Relaxed structures from a DFT study of Ti on Si's site at the Si core of the basal 30° Shockley partial in SiC (P63mc)

They can include metastable forms and reference structures, such as a clean host or a free molecule. Learned potentials proposed many of the starting structures, and made any amorphous part.

The defect in the perfect supercell (C448Si447Ti, charge +2), relaxed in r2SCAN:
896
Lattice="18.6574 -20.1532 -1.5388 18.6574 20.1532 1.5388 0 0 12.3107" pbc="T T T"
Si 17.768 -17.629 0.002
C 17.768 -15.736 0
Si 15.991 -15.113 0
Si 21.323 -15.113 0
C 15.992 -13.225 0.001
C 21.323 -13.225 0.001
Si 14.215 -12.594 0
Si 19.546 -12.594 0
Si 24.877 -12.594 0
C 14.215 -10.7 0.001
C 19.546 -10.7 0.001
C 24.876 -10.7 0.001
Si 10.663 -10.077 0.002
Si 15.993 -10.076 0.002
Si 21.323 -10.076 0.002
Si 26.654 -10.076 0.002
C 10.663 -8.189 0.001
C 15.993 -8.188 0.001
C 21.323 -8.188 0.001
C 26.653 -8.189 0.001
Si 7.111 -7.558 0.001
Si 12.44 -7.557 0.001
Si 17.77 -7.556 0.001
Si 23.1 -7.557 0.001
Si 28.43 -7.557 0.002
C 7.113 -5.665 -0.001
C 12.441 -5.663 0
C 17.77 -5.663 0
C 23.099 -5.663 0.001
C 28.428 -5.663 0.001
Si 5.337 -5.04 -0.002
Si 10.664 -5.039 -0.001
Si 15.993 -5.038 0
Si 21.322 -5.038 0
Si 26.651 -5.038 0
Si 31.981 -5.039 0
C 5.353 -3.151 -0.009
C 10.666 -3.151 0
C 15.994 -3.15 0.001
C 21.323 -3.15 0.001
C 26.651 -3.15 0.001
C 31.978 -3.15 0.001
Si 3.579 -2.52 -0.008
Si 8.889 -2.519 -0.001
Si 14.217 -2.519 0
Si 19.546 -2.519 0
Si 24.875 -2.519 0
Si 30.202 -2.519 0
C 3.56 -0.622 0
C 8.888 -0.625 0.001
C 14.217 -0.625 0.001
C 19.546 -0.625 0.001
C 24.875 -0.625 0.001
C 30.204 -0.624 0.001
C 35.534 -0.622 -0.002
Si 5.337 0.002 0
Si 10.664 0 0.001
Si 15.994 0 0.002
Si 21.323 0 0.002
Si 26.652 0 0.002
Si 31.982 0 0.002
C 18.601 16.967 1.447
C 18.652 -18.25 1.547
Si 20.435 -17.629 1.541
C 15.103 -15.738 1.54
C 20.434 -15.736 1.539
Si 18.656 -15.113 1.539
C 13.327 -13.226 1.54
C 18.657 -13.225 1.54
C 23.989 -13.225 1.54
Si 16.88 -12.594 1.539
Si 22.211 -12.594 1.539
C 11.55 -10.701 1.54
C 16.881 -10.7 1.54
C 22.211 -10.7 1.54
Si 13.328 -10.076 1.541
Si 18.658 -10.076 1.541
Si 23.989 -10.076 1.541
C 7.998 -8.19 1.539
C 13.328 -8.188 1.54
C 18.658 -8.188 1.539
C 23.988 -8.188 1.54
C 29.318 -8.189 1.54
Si 9.775 -7.557 1.54
Si 15.105 -7.556 1.54
Si 20.435 -7.556 1.54
Si 25.765 -7.557 1.54
C 9.777 -5.664 1.539
C 15.105 -5.663 1.539
C 20.434 -5.663 1.539
C 25.764 -5.663 1.54
C 31.093 -5.663 1.54
Si 8 -5.039 1.538
Si 13.328 -5.038 1.538
Si 18.657 -5.038 1.538
Si 23.987 -5.038 1.539
Si 29.316 -5.038 1.539
C 8.003 -3.151 1.539
C 13.329 -3.15 1.54
C 18.658 -3.15 1.54
C 23.987 -3.15 1.54
C 29.315 -3.15 1.54
Si 6.228 -2.519 1.538
Si 11.553 -2.519 1.539
Si 16.881 -2.519 1.539
Si 22.21 -2.519 1.539
Si 27.539 -2.519 1.539
Si 32.866 -2.519 1.539
C 6.223 -0.624 1.539
C 11.552 -0.625 1.54
C 16.881 -0.625 1.54
C 22.211 -0.625 1.54
C 27.54 -0.624 1.54
C 32.869 -0.624 1.54
C 0.889 -0.523 1.54
Si 2.68 0.016 1.54
Si 8 0 1.54
Si 13.329 0 1.54
Si 18.658 0 1.541
Si 23.988 0 1.541
Si 29.317 0 1.541
Si 34.647 0 1.541
C 2.675 1.903 1.539
C 7.998 1.889 1.539
C 13.328 1.888 1.539
C 18.658 1.888 1.539
C 23.988 1.888 1.54
C 29.317 1.888 1.54
C 34.648 1.889 1.54
Si 4.449 2.527 1.54
Si 9.775 2.52 1.54
Si 15.105 2.519 1.54
Si 20.435 2.519 1.54
Si 25.765 2.52 1.54
Si 31.095 2.52 1.541
C 4.446 4.42 1.539
C 9.774 4.414 1.539
C 15.104 4.413 1.539
C 20.434 4.413 1.539
C 25.765 4.414 1.539
C 31.095 4.414 1.54
Si 7.997 5.039 1.538
Si 13.327 5.038 1.539
Si 18.657 5.037 1.538
Si 23.988 5.038 1.538
Si 29.318 5.038 1.539
C 7.996 6.927 1.54
C 13.327 6.925 1.54
C 18.658 6.925 1.54
C 23.989 6.926 1.54
C 29.319 6.926 1.54
Si 11.549 7.558 1.539
Si 16.88 7.557 1.539
Si 22.211 7.557 1.539
Si 27.542 7.558 1.539
C 11.549 9.451 1.54
C 16.88 9.45 1.54
C 22.212 9.451 1.54
C 27.543 9.451 1.54
Si 13.326 10.076 1.541
Si 18.658 10.074 1.54
Si 23.99 10.074 1.54
C 13.325 11.964 1.54
C 18.657 11.962 1.538
C 23.991 11.96 1.537
Si 15.103 12.595 1.54
Si 20.435 12.593 1.539
C 15.101 14.489 1.539
C 20.434 14.488 1.539
Si 18.649 15.098 1.527
Si 16.86 17.634 1.525
Si 18.65 -20.137 1.551
Si 17.765 -17.625 3.083
C 17.767 -15.733 3.08
Si 15.99 -15.112 3.078
Si 21.323 -15.113 3.077
C 15.991 -13.225 3.079
C 21.323 -13.225 3.079
Si 14.214 -12.594 3.078
Si 19.546 -12.594 3.078
Si 24.877 -12.594 3.078
C 14.215 -10.7 3.079
C 19.546 -10.7 3.079
C 24.877 -10.7 3.079
Si 10.663 -10.077 3.08
Si 15.993 -10.076 3.079
Si 21.323 -10.076 3.079
Si 26.654 -10.076 3.08
C 10.663 -8.189 3.078
C 15.993 -8.188 3.078
C 21.323 -8.188 3.078
C 26.653 -8.189 3.078
Si 7.111 -7.558 3.079
Si 12.44 -7.557 3.079
Si 17.77 -7.556 3.079
Si 23.1 -7.557 3.079
Si 28.43 -7.557 3.079
C 7.113 -5.665 3.079
C 12.441 -5.663 3.078
C 17.77 -5.663 3.078
C 23.099 -5.663 3.078
C 28.428 -5.663 3.078
Si 5.337 -5.041 3.078
Si 10.664 -5.039 3.078
Si 15.993 -5.038 3.077
Si 21.322 -5.038 3.077
Si 26.651 -5.038 3.078
Si 31.981 -5.038 3.078
C 5.352 -3.151 3.088
C 10.666 -3.151 3.079
C 15.994 -3.15 3.078
C 21.323 -3.15 3.079
C 26.651 -3.15 3.079
C 31.978 -3.15 3.08
Si 3.578 -2.52 3.086
Si 8.889 -2.519 3.078
Si 14.217 -2.519 3.078
Si 19.546 -2.519 3.078
Si 24.875 -2.519 3.078
Si 30.203 -2.519 3.078
C 3.56 -0.622 3.079
C 8.888 -0.625 3.079
C 14.217 -0.625 3.079
C 19.546 -0.625 3.079
C 24.875 -0.625 3.079
C 30.204 -0.624 3.079
C 35.533 -0.622 3.082
Si 5.337 0.002 3.08
Si 10.664 0 3.079
Si 15.994 0 3.079
Si 21.323 0 3.079
Si 26.652 0 3.08
Si 31.982 0 3.08
C 5.334 1.89 3.078
C 10.663 1.888 3.078
C 15.993 1.888 3.078
C 21.323 1.888 3.078
C 26.652 1.888 3.078
C 31.983 1.889 3.079
Si 7.111 2.521 3.079
Si 12.44 2.519 3.079
Si 17.77 2.519 3.079
Si 23.1 2.519 3.079
Si 28.43 2.52 3.079
Si 33.76 2.521 3.08
C 7.109 4.415 3.078
C 12.439 4.413 3.078
C 17.769 4.413 3.078
C 23.1 4.413 3.078
C 28.43 4.414 3.078
Si 5.332 5.041 3.078
Si 10.662 5.038 3.077
Si 15.992 5.038 3.077
Si 21.323 5.038 3.077
Si 26.653 5.038 3.078
Si 31.983 5.039 3.078
C 10.662 6.926 3.079
C 15.992 6.925 3.079
C 21.323 6.925 3.078
C 26.654 6.926 3.079
Si 8.884 7.558 3.078
Si 14.215 7.557 3.078
Si 19.546 7.557 3.078
Si 24.877 7.557 3.078
Si 30.207 7.558 3.078
C 8.884 9.452 3.079
C 14.214 9.451 3.079
C 19.546 9.45 3.079
C 24.878 9.451 3.079
Si 10.661 10.076 3.08
Si 15.992 10.075 3.079
Si 21.324 10.075 3.079
Si 26.655 10.076 3.079
C 15.99 11.962 3.078
C 21.325 11.963 3.078
Si 12.437 12.596 3.079
Si 17.767 12.592 3.079
Si 23.106 12.588 3.079
C 17.767 14.487 3.078
C 23.113 14.475 3.078
Si 15.989 15.115 3.078
Si 21.338 15.098 3.077
C 15.986 17.004 3.079
C 21.436 16.967 3.078
Ti 19.547 17.632 3.078
C 18.656 -18.262 4.618
Si 20.434 -17.632 4.618
C 15.102 -15.738 4.618
C 20.434 -15.738 4.617
Si 18.656 -15.112 4.617
C 13.326 -13.226 4.618
C 18.658 -13.224 4.618
C 23.988 -13.226 4.617
Si 16.88 -12.594 4.617
Si 22.211 -12.594 4.616
C 11.55 -10.701 4.618
C 16.881 -10.7 4.618
C 22.211 -10.7 4.617
Si 13.328 -10.076 4.618
Si 18.658 -10.076 4.618
Si 23.989 -10.076 4.618
C 7.998 -8.189 4.618
C 13.328 -8.188 4.617
C 18.658 -8.188 4.617
C 23.988 -8.188 4.617
C 29.317 -8.189 4.617
Si 9.775 -7.557 4.618
Si 15.105 -7.556 4.618
Si 20.435 -7.556 4.618
Si 25.765 -7.557 4.618
C 9.776 -5.663 4.617
C 15.105 -5.663 4.617
C 20.434 -5.662 4.617
C 25.764 -5.663 4.617
C 31.093 -5.664 4.617
Si 8 -5.039 4.617
Si 13.328 -5.038 4.616
Si 18.658 -5.038 4.616
Si 23.987 -5.038 4.616
Si 29.316 -5.038 4.617
C 8.006 -3.151 4.62
C 13.33 -3.15 4.617
C 18.658 -3.15 4.617
C 23.987 -3.15 4.617
C 29.315 -3.15 4.618
Si 6.231 -2.518 4.621
Si 11.553 -2.519 4.617
Si 16.881 -2.519 4.617
Si 22.21 -2.519 4.617
Si 27.538 -2.519 4.617
Si 32.86 -2.519 4.622
C 0.887 -0.622 4.621
C 6.224 -0.624 4.619
C 11.552 -0.625 4.617
C 16.881 -0.625 4.617
C 22.211 -0.625 4.617
C 27.54 -0.624 4.618
C 32.868 -0.624 4.619
Si 2.667 0 4.619
Si 8 0.001 4.619
Si 13.329 0 4.618
Si 18.658 0 4.618
Si 23.988 0 4.618
Si 29.317 0 4.619
Si 34.645 0.002 4.621
C 2.666 1.889 4.617
C 7.999 1.889 4.617
C 13.328 1.888 4.617
C 18.658 1.888 4.617
C 23.987 1.888 4.617
C 29.317 1.888 4.617
C 34.647 1.891 4.619
Si 4.444 2.521 4.617
Si 9.775 2.52 4.618
Si 15.105 2.519 4.618
Si 20.435 2.519 4.618
Si 25.765 2.52 4.618
Si 31.095 2.52 4.618
C 4.443 4.415 4.617
C 9.774 4.414 4.617
C 15.104 4.413 4.617
C 20.434 4.413 4.617
C 25.765 4.413 4.617
C 31.095 4.414 4.617
Si 7.997 5.039 4.616
Si 13.327 5.038 4.616
Si 18.657 5.037 4.616
Si 23.988 5.038 4.616
Si 29.318 5.038 4.616
C 7.996 6.927 4.617
C 13.327 6.925 4.617
C 18.658 6.925 4.617
C 23.989 6.926 4.617
C 29.319 6.926 4.617
Si 11.55 7.558 4.617
Si 16.88 7.557 4.617
Si 22.211 7.557 4.617
Si 27.542 7.558 4.617
C 11.549 9.451 4.618
C 16.88 9.45 4.618
C 22.212 9.451 4.618
C 27.543 9.451 4.618
Si 13.326 10.076 4.619
Si 18.658 10.074 4.618
Si 23.99 10.074 4.619
C 13.325 11.964 4.617
C 18.657 11.962 4.618
C 23.991 11.96 4.619
Si 15.103 12.595 4.618
Si 20.435 12.593 4.619
C 15.101 14.489 4.618
C 20.434 14.488 4.617
Si 18.649 15.098 4.628
Si 16.86 17.633 4.631
C 18.601 16.967 4.71
Si 17.768 -17.631 6.157
C 17.768 -15.737 6.156
Si 15.99 -15.113 6.155
Si 21.322 -15.114 6.155
C 15.992 -13.225 6.156
C 21.323 -13.226 6.156
Si 14.215 -12.594 6.155
Si 19.546 -12.593 6.155
Si 24.876 -12.595 6.155
C 14.216 -10.701 6.156
C 19.546 -10.7 6.156
C 24.876 -10.701 6.156
Si 10.663 -10.077 6.157
Si 15.993 -10.076 6.157
Si 21.324 -10.076 6.157
Si 26.653 -10.077 6.157
C 10.663 -8.189 6.156
C 15.993 -8.188 6.156
C 21.323 -8.188 6.156
C 26.652 -8.189 6.156
Si 7.109 -7.557 6.157
Si 12.44 -7.557 6.157
Si 17.77 -7.556 6.157
Si 23.1 -7.557 6.157
Si 28.429 -7.557 6.157
C 7.11 -5.663 6.156
C 12.441 -5.663 6.156
C 17.77 -5.663 6.156
C 23.099 -5.663 6.156
C 28.428 -5.663 6.156
Si 5.332 -5.038 6.155
Si 10.664 -5.038 6.155
Si 15.993 -5.038 6.155
Si 21.322 -5.038 6.155
Si 26.651 -5.038 6.155
Si 31.979 -5.039 6.156
C 10.667 -3.15 6.157
C 15.994 -3.15 6.156
C 21.323 -3.15 6.156
C 26.65 -3.15 6.156
C 31.974 -3.151 6.16
C 5.335 -3.15 6.157
Si 3.557 -2.518 6.157
Si 8.891 -2.518 6.157
Si 14.217 -2.519 6.155
Si 19.546 -2.519 6.155
Si 24.874 -2.519 6.155
Si 30.2 -2.519 6.157
C 3.556 -0.624 6.157
C 8.888 -0.624 6.157
C 14.217 -0.625 6.156
C 19.546 -0.625 6.156
C 24.875 -0.625 6.156
C 30.203 -0.624 6.157
C 35.536 -0.624 6.157
Si -0.001 0.003 6.159
Si 5.334 0 6.157
Si 10.665 0 6.157
Si 15.994 0 6.157
Si 21.323 0 6.157
Si 26.652 0 6.157
Si 31.981 0.001 6.158
C 5.332 1.889 6.156
C 10.663 1.888 6.156
C 15.993 1.888 6.156
C 21.323 1.888 6.156
C 26.652 1.888 6.156
C 31.981 1.889 6.157
Si 7.109 2.52 6.157
Si 12.44 2.519 6.157
Si 17.77 2.519 6.157
Si 23.1 2.519 6.157
Si 28.429 2.52 6.157
Si 33.759 2.521 6.158
C 7.108 4.414 6.156
C 12.439 4.413 6.156
C 17.769 4.413 6.156
C 23.1 4.413 6.156
C 28.43 4.414 6.156
Si 5.331 5.039 6.155
Si 10.662 5.038 6.155
Si 15.992 5.037 6.155
Si 21.323 5.038 6.155
Si 26.653 5.038 6.155
Si 31.982 5.039 6.155
C 10.662 6.926 6.156
C 15.992 6.925 6.156
C 21.323 6.925 6.156
C 26.654 6.926 6.156
Si 8.884 7.558 6.155
Si 14.214 7.557 6.155
Si 19.546 7.557 6.155
Si 24.877 7.557 6.156
Si 30.207 7.558 6.155
C 14.214 9.45 6.157
C 8.884 9.452 6.156
C 19.546 9.45 6.156
C 24.878 9.45 6.157
Si 10.661 10.076 6.157
Si 15.991 10.073 6.157
Si 21.324 10.075 6.157
Si 26.655 10.076 6.157
C 15.989 11.96 6.157
C 21.324 11.963 6.156
Si 12.437 12.596 6.157
Si 17.766 12.587 6.161
Si 23.101 12.595 6.157
C 17.761 14.475 6.165
C 23.101 14.49 6.155
Si 15.986 15.112 6.159
Si 21.323 15.115 6.155
C 15.972 17.002 6.167
C 21.325 17.005 6.157
Si 19.542 17.634 6.175
C 18.656 -18.262 7.694
Si 20.434 -17.632 7.695
C 15.102 -15.738 7.694
C 20.434 -15.738 7.695
Si 18.656 -15.112 7.693
C 13.326 -13.226 7.695
C 18.658 -13.224 7.694
C 23.988 -13.226 7.695
Si 16.88 -12.594 7.694
Si 22.211 -12.594 7.694
C 11.551 -10.701 7.695
C 16.881 -10.7 7.695
C 22.211 -10.7 7.695
Si 13.328 -10.076 7.696
Si 18.658 -10.076 7.696
Si 23.988 -10.076 7.696
C 7.997 -8.189 7.695
C 13.328 -8.188 7.695
C 18.658 -8.188 7.695
C 23.988 -8.188 7.695
C 29.317 -8.189 7.695
Si 9.775 -7.557 7.696
Si 15.105 -7.556 7.696
Si 20.435 -7.556 7.696
Si 25.765 -7.557 7.696
C 9.775 -5.663 7.695
C 15.105 -5.663 7.695
C 20.434 -5.662 7.695
C 25.764 -5.663 7.695
C 31.091 -5.664 7.695
Si 7.998 -5.038 7.694
Si 13.329 -5.038 7.694
Si 18.658 -5.038 7.694
Si 23.987 -5.038 7.694
Si 29.314 -5.039 7.694
C 13.331 -3.15 7.695
C 18.658 -3.15 7.695
C 23.987 -3.15 7.695
C 29.312 -3.151 7.695
C 8.001 -3.15 7.695
Si 6.223 -2.518 7.694
Si 11.554 -2.519 7.694
Si 16.881 -2.519 7.694
Si 22.21 -2.519 7.694
Si 27.537 -2.519 7.695
Si 32.866 -2.519 7.695
C 0.889 -0.623 7.695
C 6.222 -0.624 7.695
C 11.553 -0.624 7.695
C 16.881 -0.625 7.695
C 22.211 -0.625 7.695
C 27.539 -0.624 7.696
C 32.869 -0.624 7.695
Si 2.667 0.001 7.696
Si 7.999 0 7.696
Si 13.329 0 7.696
Si 18.658 0 7.696
Si 23.988 0 7.696
Si 29.316 0 7.696
Si 34.647 0 7.696
C 2.666 1.889 7.695
C 7.998 1.888 7.695
C 13.328 1.888 7.695
C 18.658 1.888 7.695
C 23.987 1.888 7.695
C 29.317 1.888 7.695
C 34.647 1.889 7.695
Si 4.443 2.52 7.695
Si 9.775 2.52 7.696
Si 15.105 2.519 7.696
Si 20.435 2.519 7.696
Si 25.765 2.52 7.696
Si 31.094 2.52 7.696
C 4.442 4.415 7.694
C 9.773 4.414 7.695
C 15.104 4.413 7.695
C 20.434 4.413 7.695
C 25.765 4.413 7.695
C 31.094 4.414 7.695
Si 7.996 5.038 7.694
Si 13.327 5.038 7.694
Si 18.657 5.037 7.694
Si 23.987 5.038 7.694
Si 29.317 5.039 7.694
C 7.996 6.926 7.695
C 13.327 6.925 7.695
C 18.658 6.925 7.695
C 23.988 6.926 7.695
C 29.319 6.926 7.695
Si 11.549 7.557 7.694
Si 16.88 7.556 7.694
Si 22.211 7.557 7.694
Si 27.542 7.558 7.694
C 16.88 9.45 7.695
C 11.549 9.451 7.695
C 22.212 9.451 7.695
C 27.543 9.452 7.695
Si 13.326 10.075 7.696
Si 18.658 10.073 7.697
Si 23.989 10.076 7.696
C 13.324 11.963 7.695
C 18.658 11.959 7.696
C 23.989 11.964 7.695
Si 15.101 12.594 7.696
Si 20.434 12.595 7.696
C 15.098 14.488 7.696
C 20.433 14.49 7.694
Si 18.654 15.112 7.697
C 18.655 17.002 7.708
Si 16.875 17.634 7.697
Si 17.766 -17.625 9.23
C 17.767 -15.733 9.231
Si 15.99 -15.112 9.232
Si 21.323 -15.113 9.232
C 15.991 -13.225 9.234
C 21.323 -13.225 9.233
Si 14.214 -12.594 9.233
Si 19.546 -12.594 9.233
Si 24.877 -12.594 9.233
C 14.215 -10.7 9.234
C 19.546 -10.7 9.234
C 24.876 -10.7 9.234
Si 10.663 -10.077 9.235
Si 15.993 -10.076 9.235
Si 21.323 -10.076 9.235
Si 26.654 -10.076 9.235
C 10.663 -8.189 9.233
C 15.993 -8.188 9.234
C 21.323 -8.188 9.234
C 26.652 -8.189 9.234
Si 7.109 -7.557 9.234
Si 12.44 -7.557 9.234
Si 17.77 -7.556 9.235
Si 23.1 -7.557 9.235
Si 28.429 -7.557 9.235
C 7.11 -5.663 9.233
C 12.441 -5.663 9.233
C 17.77 -5.663 9.233
C 23.099 -5.663 9.234
C 28.428 -5.663 9.234
Si 5.332 -5.038 9.232
Si 10.664 -5.038 9.232
Si 15.993 -5.038 9.233
Si 21.322 -5.038 9.233
Si 26.651 -5.038 9.233
Si 31.979 -5.039 9.232
C 10.667 -3.15 9.233
C 15.994 -3.15 9.234
C 21.323 -3.15 9.234
C 26.65 -3.15 9.234
C 31.974 -3.151 9.231
C 5.335 -3.15 9.233
Si 3.558 -2.518 9.231
Si 8.891 -2.519 9.231
Si 14.217 -2.519 9.233
Si 19.546 -2.519 9.233
Si 24.874 -2.519 9.233
Si 30.2 -2.519 9.232
C 3.556 -0.624 9.233
C 8.888 -0.624 9.233
C 14.217 -0.625 9.234
C 19.546 -0.625 9.234
C 24.875 -0.625 9.234
C 30.203 -0.624 9.234
C 35.536 -0.624 9.234
Si -0.001 0.002 9.232
Si 5.334 0 9.234
Si 10.665 0 9.234
Si 15.994 0 9.235
Si 21.323 0 9.235
Si 26.652 0 9.235
Si 31.981 0.001 9.234
C 5.332 1.889 9.233
C 10.663 1.888 9.233
C 15.993 1.888 9.234
C 21.323 1.888 9.234
C 26.652 1.888 9.234
C 31.981 1.889 9.233
Si 7.109 2.52 9.234
Si 12.44 2.519 9.234
Si 17.77 2.519 9.235
Si 23.1 2.519 9.235
Si 28.429 2.52 9.235
Si 33.759 2.521 9.234
C 7.108 4.414 9.233
C 12.439 4.413 9.233
C 17.769 4.413 9.233
C 23.1 4.413 9.233
C 28.43 4.414 9.234
Si 5.331 5.039 9.232
Si 10.662 5.038 9.233
Si 15.992 5.037 9.233
Si 21.323 5.037 9.233
Si 26.652 5.038 9.233
Si 31.982 5.039 9.233
C 10.662 6.926 9.234
C 15.992 6.925 9.234
C 21.323 6.925 9.234
C 26.654 6.926 9.234
Si 8.884 7.558 9.233
Si 14.215 7.557 9.233
Si 19.546 7.556 9.233
Si 24.876 7.558 9.233
Si 30.207 7.558 9.233
C 19.547 9.449 9.234
C 8.884 9.452 9.234
C 14.214 9.451 9.234
C 24.877 9.452 9.234
Si 10.661 10.076 9.235
Si 15.992 10.074 9.235
Si 21.324 10.076 9.235
Si 26.655 10.076 9.235
C 15.991 11.962 9.234
C 21.323 11.964 9.233
Si 12.436 12.595 9.235
Si 17.768 12.593 9.234
Si 23.101 12.596 9.234
C 17.765 14.487 9.233
C 23.1 14.49 9.233
Si 15.988 15.113 9.233
Si 21.322 15.115 9.232
C 15.986 17.001 9.234
C 21.325 17.003 9.234
Si 19.546 17.635 9.233
Si 18.651 -20.137 10.763
C 18.652 -18.25 10.765
Si 20.435 -17.629 10.773
C 15.103 -15.738 10.772
C 20.434 -15.736 10.772
Si 18.656 -15.113 10.771
C 13.327 -13.226 10.773
C 18.657 -13.225 10.772
C 23.989 -13.225 10.772
Si 16.88 -12.594 10.772
Si 22.211 -12.594 10.772
C 11.55 -10.701 10.773
C 16.881 -10.7 10.773
C 22.211 -10.7 10.773
Si 13.328 -10.076 10.774
Si 18.658 -10.076 10.774
Si 23.989 -10.076 10.774
C 7.998 -8.189 10.772
C 13.328 -8.188 10.772
C 18.658 -8.188 10.773
C 23.988 -8.188 10.773
C 29.317 -8.189 10.773
Si 9.775 -7.557 10.773
Si 15.105 -7.556 10.773
Si 20.435 -7.556 10.773
Si 25.765 -7.557 10.774
C 9.777 -5.663 10.772
C 15.105 -5.663 10.772
C 20.434 -5.663 10.772
C 25.764 -5.663 10.773
C 31.093 -5.664 10.773
Si 8 -5.039 10.77
Si 13.328 -5.038 10.771
Si 18.658 -5.038 10.772
Si 23.987 -5.038 10.772
Si 29.316 -5.038 10.772
C 8.006 -3.151 10.769
C 13.33 -3.15 10.773
C 18.658 -3.15 10.773
C 23.987 -3.15 10.773
C 29.315 -3.15 10.773
Si 6.231 -2.518 10.766
Si 11.553 -2.519 10.771
Si 16.881 -2.519 10.772
Si 22.21 -2.519 10.772
Si 27.538 -2.519 10.772
Si 32.86 -2.519 10.767
C 0.888 -0.622 10.77
C 6.224 -0.624 10.771
C 11.552 -0.625 10.773
C 16.881 -0.625 10.773
C 22.211 -0.625 10.773
C 27.54 -0.624 10.773
C 32.868 -0.624 10.772
Si 2.668 0 10.772
Si 8 0 10.773
Si 13.329 0 10.774
Si 18.658 0 10.774
Si 23.988 0 10.774
Si 29.317 0 10.774
Si 34.645 0.002 10.771
C 2.666 1.889 10.772
C 7.999 1.889 10.772
C 13.328 1.888 10.772
C 18.658 1.888 10.773
C 23.987 1.888 10.773
C 29.317 1.888 10.773
C 34.647 1.89 10.771
Si 4.444 2.521 10.773
Si 9.775 2.52 10.773
Si 15.105 2.519 10.773
Si 20.435 2.519 10.773
Si 25.765 2.52 10.774
Si 31.095 2.52 10.774
C 4.443 4.415 10.772
C 9.774 4.414 10.772
C 15.104 4.413 10.772
C 20.434 4.413 10.772
C 25.765 4.413 10.773
C 31.095 4.414 10.773
Si 7.997 5.039 10.771
Si 13.327 5.037 10.771
Si 18.657 5.037 10.771
Si 23.987 5.038 10.771
Si 29.318 5.038 10.772
C 7.996 6.927 10.773
C 13.327 6.925 10.773
C 18.658 6.925 10.773
C 23.988 6.926 10.773
C 29.319 6.926 10.773
Si 11.549 7.557 10.772
Si 16.88 7.556 10.772
Si 22.211 7.557 10.772
Si 27.542 7.558 10.772
C 16.88 9.45 10.773
C 11.549 9.451 10.773
C 22.212 9.451 10.773
C 27.543 9.452 10.773
Si 13.326 10.075 10.774
Si 18.658 10.073 10.773
Si 23.989 10.076 10.773
C 13.324 11.963 10.772
C 18.658 11.959 10.771
C 23.989 11.964 10.772
Si 15.101 12.594 10.773
Si 20.434 12.595 10.773
C 15.098 14.488 10.771
C 20.433 14.49 10.772
Si 18.654 15.112 10.769
C 18.655 17.002 10.759
Si 16.875 17.634 10.77
C 5.334 1.89 12.311
C 10.663 1.888 12.311
C 15.993 1.888 12.311
C 21.323 1.888 12.311
C 26.652 1.888 12.312
C 31.983 1.889 12.311
Si 7.111 2.521 12.311
Si 12.44 2.519 12.312
Si 17.77 2.519 12.312
Si 23.1 2.519 12.312
Si 28.43 2.52 12.312
Si 33.76 2.521 12.312
C 7.109 4.415 12.311
C 12.439 4.413 12.311
C 17.769 4.413 12.311
C 23.1 4.413 12.311
C 28.43 4.414 12.311
Si 5.332 5.041 12.31
Si 10.662 5.038 12.31
Si 15.992 5.037 12.31
Si 21.323 5.038 12.31
Si 26.653 5.038 12.31
Si 31.983 5.039 12.311
C 10.662 6.926 12.312
C 15.992 6.925 12.312
C 21.323 6.925 12.311
C 26.654 6.926 12.311
Si 8.884 7.558 12.311
Si 14.214 7.557 12.311
Si 19.546 7.557 12.311
Si 24.877 7.557 12.31
Si 30.207 7.558 12.311
C 14.214 9.45 12.312
C 8.884 9.452 12.312
C 19.546 9.45 12.312
C 24.878 9.45 12.311
Si 10.661 10.076 12.313
Si 15.991 10.073 12.312
Si 21.324 10.075 12.312
Si 26.655 10.076 12.312
C 15.989 11.96 12.311
C 21.324 11.963 12.311
Si 12.437 12.596 12.312
Si 17.766 12.587 12.308
Si 23.101 12.595 12.312
C 17.761 14.474 12.302
C 23.101 14.49 12.311
Si 15.986 15.112 12.307
Si 21.323 15.115 12.31
C 15.972 17.002 12.302
C 21.325 17.005 12.31
Si 19.542 17.634 12.291
